Relaxed structures from a DFT study of the reaction Sn (adatom) + Si (top layer) → Sn (top layer) + Si (adatom) (an adatom's exchange into the top layer) on clean Si(001)-2×1

They can include metastable forms and reference structures, such as a clean host or a free molecule. Learned potentials proposed many of the starting structures, and made any amorphous part.

A slab (H32Si112Sn), relaxed in r2SCAN+rVV10 with the first 64 atoms held:
145
Lattice="15.3748 0 0 0 15.3748 0 0 0 22.5" pbc="T T F"
H 1.922 0.789 6
H 5.766 0.789 6
H 9.609 0.789 6
H 13.453 0.789 6
H 1.922 3.055 6
H 5.766 3.055 6
H 9.609 3.055 6
H 13.453 3.055 6
H 1.922 4.633 6
H 5.766 4.633 6
H 9.609 4.633 6
H 13.453 4.633 6
H 1.922 6.899 6
H 5.766 6.899 6
H 9.609 6.899 6
H 13.453 6.899 6
H 1.922 8.476 6
H 5.766 8.476 6
H 9.609 8.476 6
H 13.453 8.476 6
H 1.922 10.742 6
H 5.766 10.742 6
H 9.609 10.742 6
H 13.453 10.742 6
H 1.922 12.32 6
H 5.766 12.32 6
H 9.609 12.32 6
H 13.453 12.32 6
H 1.922 14.586 6
H 5.766 14.586 6
H 9.609 14.586 6
H 13.453 14.586 6
Si 1.922 1.922 6.968
Si 5.766 1.922 6.968
Si 9.609 1.922 6.968
Si 13.453 1.922 6.968
Si 1.922 5.766 6.968
Si 5.766 5.766 6.968
Si 9.609 5.766 6.968
Si 13.453 5.766 6.968
Si 1.922 9.609 6.968
Si 5.766 9.609 6.968
Si 9.609 9.609 6.968
Si 13.453 9.609 6.968
Si 1.922 13.453 6.968
Si 5.766 13.453 6.968
Si 9.609 13.453 6.968
Si 13.453 13.453 6.968
Si 0 1.922 8.327
Si 3.844 1.922 8.327
Si 7.687 1.922 8.327
Si 11.531 1.922 8.327
Si 0 5.766 8.327
Si 3.844 5.766 8.327
Si 7.687 5.766 8.327
Si 11.531 5.766 8.327
Si 0 9.609 8.327
Si 3.844 9.609 8.327
Si 7.687 9.609 8.327
Si 11.531 9.609 8.327
Si 0 13.453 8.327
Si 3.844 13.453 8.327
Si 7.687 13.453 8.327
Si 11.531 13.453 8.327
Si 3.909 0 9.682
Si 7.682 0.002 9.697
Si 11.587 0.002 9.691
Si 15.35 0.004 9.695
Si 3.857 3.841 9.68
Si 7.621 3.842 9.684
Si 11.542 3.844 9.686
Si 15.319 3.836 9.669
Si 3.904 7.69 9.677
Si 7.661 7.691 9.681
Si 11.586 7.688 9.677
Si 15.369 7.694 9.671
Si 3.862 11.531 9.684
Si 7.636 11.525 9.693
Si 11.548 11.526 9.689
Si 15.312 11.532 9.681
Si 1.953 0.003 10.94
Si 1.89 3.838 10.935
Si 1.952 7.688 10.94
Si 9.628 7.68 10.937
Si 1.893 11.533 10.938
Si 9.647 0.013 10.977
Si 9.573 3.812 10.952
Si 9.591 11.514 10.97
Si 5.794 0.001 11.143
Si 5.728 3.833 11.135
Si 13.439 3.819 11.114
Si 5.783 7.689 11.136
Si 13.491 7.708 11.105
Si 5.739 11.535 11.142
Si 13.427 11.543 11.14
Si 13.468 0.019 11.159
Si 9.525 5.756 12.237
Si 1.92 1.924 12.273
Si 9.638 1.926 12.331
Si 1.909 5.761 12.257
Si 1.925 9.611 12.264
Si 9.625 9.57 12.302
Si 9.618 13.444 12.282
Si 1.925 13.455 12.265
Si 5.724 5.763 12.526
Si 13.491 5.768 12.451
Si 5.752 9.612 12.547
Si 13.477 9.614 12.536
Si 5.77 1.918 12.555
Si 13.423 1.941 12.588
Si 5.771 13.454 12.555
Si 13.453 13.462 12.554
Si 11.433 5.758 13.581
Si 3.738 1.819 13.806
Si 0.097 2.04 13.802
Si 7.789 2.041 13.819
Si 7.731 5.613 13.786
Si 0.086 5.66 13.785
Si 3.713 5.867 13.793
Si 3.729 9.502 13.809
Si 11.475 9.533 13.821
Si 0.115 9.726 13.8
Si 7.775 9.723 13.814
Si 0.109 13.357 13.798
Si 7.804 13.362 13.804
Si 3.739 13.56 13.803
Si 11.434 13.586 13.821
Si 11.405 1.941 13.887
Si 0.993 0.014 14.533
Si 8.679 0.024 14.54
Si 2.833 3.84 14.541
Si 8.548 7.647 14.493
Si 0.973 7.685 14.528
Si 2.847 11.535 14.539
Si 10.562 11.557 14.561
Si 10.67 3.932 14.984
Si 10.834 7.592 15.033
Si 10.893 0.037 15.245
Si 8.334 11.54 15.249
Si 3.215 0.002 15.26
Si 0.597 3.856 15.262
Si 8.276 3.858 15.292
Si 3.198 7.679 15.259
Si 0.621 11.542 15.26
Sn 12.261 5.64 16.244

A slab (H32Si112Sn), relaxed in r2SCAN+rVV10 with the first 64 atoms held:
145
Lattice="15.3748 0 0 0 15.3748 0 0 0 22.5" pbc="T T F"
H 1.922 0.789 6
H 5.766 0.789 6
H 9.609 0.789 6
H 13.453 0.789 6
H 1.922 3.055 6
H 5.766 3.055 6
H 9.609 3.055 6
H 13.453 3.055 6
H 1.922 4.633 6
H 5.766 4.633 6
H 9.609 4.633 6
H 13.453 4.633 6
H 1.922 6.899 6
H 5.766 6.899 6
H 9.609 6.899 6
H 13.453 6.899 6
H 1.922 8.476 6
H 5.766 8.476 6
H 9.609 8.476 6
H 13.453 8.476 6
H 1.922 10.742 6
H 5.766 10.742 6
H 9.609 10.742 6
H 13.453 10.742 6
H 1.922 12.32 6
H 5.766 12.32 6
H 9.609 12.32 6
H 13.453 12.32 6
H 1.922 14.586 6
H 5.766 14.586 6
H 9.609 14.586 6
H 13.453 14.586 6
Si 1.922 1.922 6.968
Si 5.766 1.922 6.968
Si 9.609 1.922 6.968
Si 13.453 1.922 6.968
Si 1.922 5.766 6.968
Si 5.766 5.766 6.968
Si 9.609 5.766 6.968
Si 13.453 5.766 6.968
Si 1.922 9.609 6.968
Si 5.766 9.609 6.968
Si 9.609 9.609 6.968
Si 13.453 9.609 6.968
Si 1.922 13.453 6.968
Si 5.766 13.453 6.968
Si 9.609 13.453 6.968
Si 13.453 13.453 6.968
Si 0 1.922 8.327
Si 3.844 1.922 8.327
Si 7.687 1.922 8.327
Si 11.531 1.922 8.327
Si 0 5.766 8.327
Si 3.844 5.766 8.327
Si 7.687 5.766 8.327
Si 11.531 5.766 8.327
Si 0 9.609 8.327
Si 3.844 9.609 8.327
Si 7.687 9.609 8.327
Si 11.531 9.609 8.327
Si 0 13.453 8.327
Si 3.844 13.453 8.327
Si 7.687 13.453 8.327
Si 11.531 13.453 8.327
Si 7.672 0.001 9.681
Si 11.601 0 9.682
Si 3.845 3.845 9.695
Si 7.635 3.845 9.687
Si 15.322 3.843 9.688
Si 11.555 3.852 9.706
Si 3.904 7.687 9.681
Si 7.676 7.684 9.677
Si 11.579 7.677 9.666
Si 15.364 7.69 9.688
Si 3.861 11.536 9.679
Si 7.636 11.531 9.681
Si 11.522 11.539 9.671
Si 15.323 11.535 9.671
Si 3.892 15.366 9.696
Si 15.36 15.368 9.691
Si 9.644 0.004 10.932
Si 9.637 7.683 10.941
Si 1.899 11.514 10.945
Si 1.882 3.861 10.98
Si 9.582 3.869 10.973
Si 1.96 7.669 10.959
Si 9.576 11.511 10.971
Si 1.938 15.351 10.98
Si 5.795 0.004 11.135
Si 13.488 0.01 11.147
Si 5.737 3.834 11.127
Si 5.801 7.672 11.118
Si 13.458 7.659 11.101
Si 5.745 11.537 11.12
Si 13.412 11.573 11.074
Si 13.45 3.862 11.159
Si 1.912 1.915 12.284
Si 9.614 1.922 12.27
Si 1.896 5.78 12.332
Si 9.623 5.802 12.315
Si 1.995 9.603 12.271
Si 9.638 9.574 12.299
Si 1.894 13.4 12.316
Si 9.612 13.458 12.267
Si 13.387 9.634 12.384
Si 5.763 1.919 12.548
Si 5.756 5.75 12.524
Si 5.807 9.607 12.492
Si 5.788 13.456 12.534
Si 13.433 13.453 12.545
Si 13.457 1.931 12.559
Si 13.497 5.783 12.584
Si 0.026 9.616 13.55
Si 3.732 1.826 13.798
Si 11.43 1.802 13.808
Si 7.792 2.016 13.8
Si 0.101 2.051 13.827
Si 7.758 5.668 13.8
Si 11.47 5.842 13.817
Si 3.756 5.877 13.802
Si 3.833 9.445 13.78
Si 11.489 9.561 13.792
Si 7.788 9.684 13.786
Si 7.801 13.345 13.807
Si 3.77 13.552 13.799
Si 11.422 13.601 13.811
Si 0.137 5.824 13.902
Si 0.051 13.34 13.858
Si 10.55 3.832 14.495
Si 2.865 3.866 14.541
Si 3.036 11.475 14.502
Si 10.559 11.563 14.479
Si 8.685 15.372 14.55
Si 0.971 0.008 14.57
Si 8.565 7.672 14.634
Si 0.935 7.838 14.98
Si 0.738 11.373 15.035
Si 8.329 3.844 15.231
Si 0.653 3.894 15.235
Si 8.342 11.51 15.229
Si 3.204 15.37 15.229
Si 10.912 0.013 15.29
Si 3.317 7.689 15.285
Sn 11.05 7.717 15.685
Si 14.913 9.499 15.902
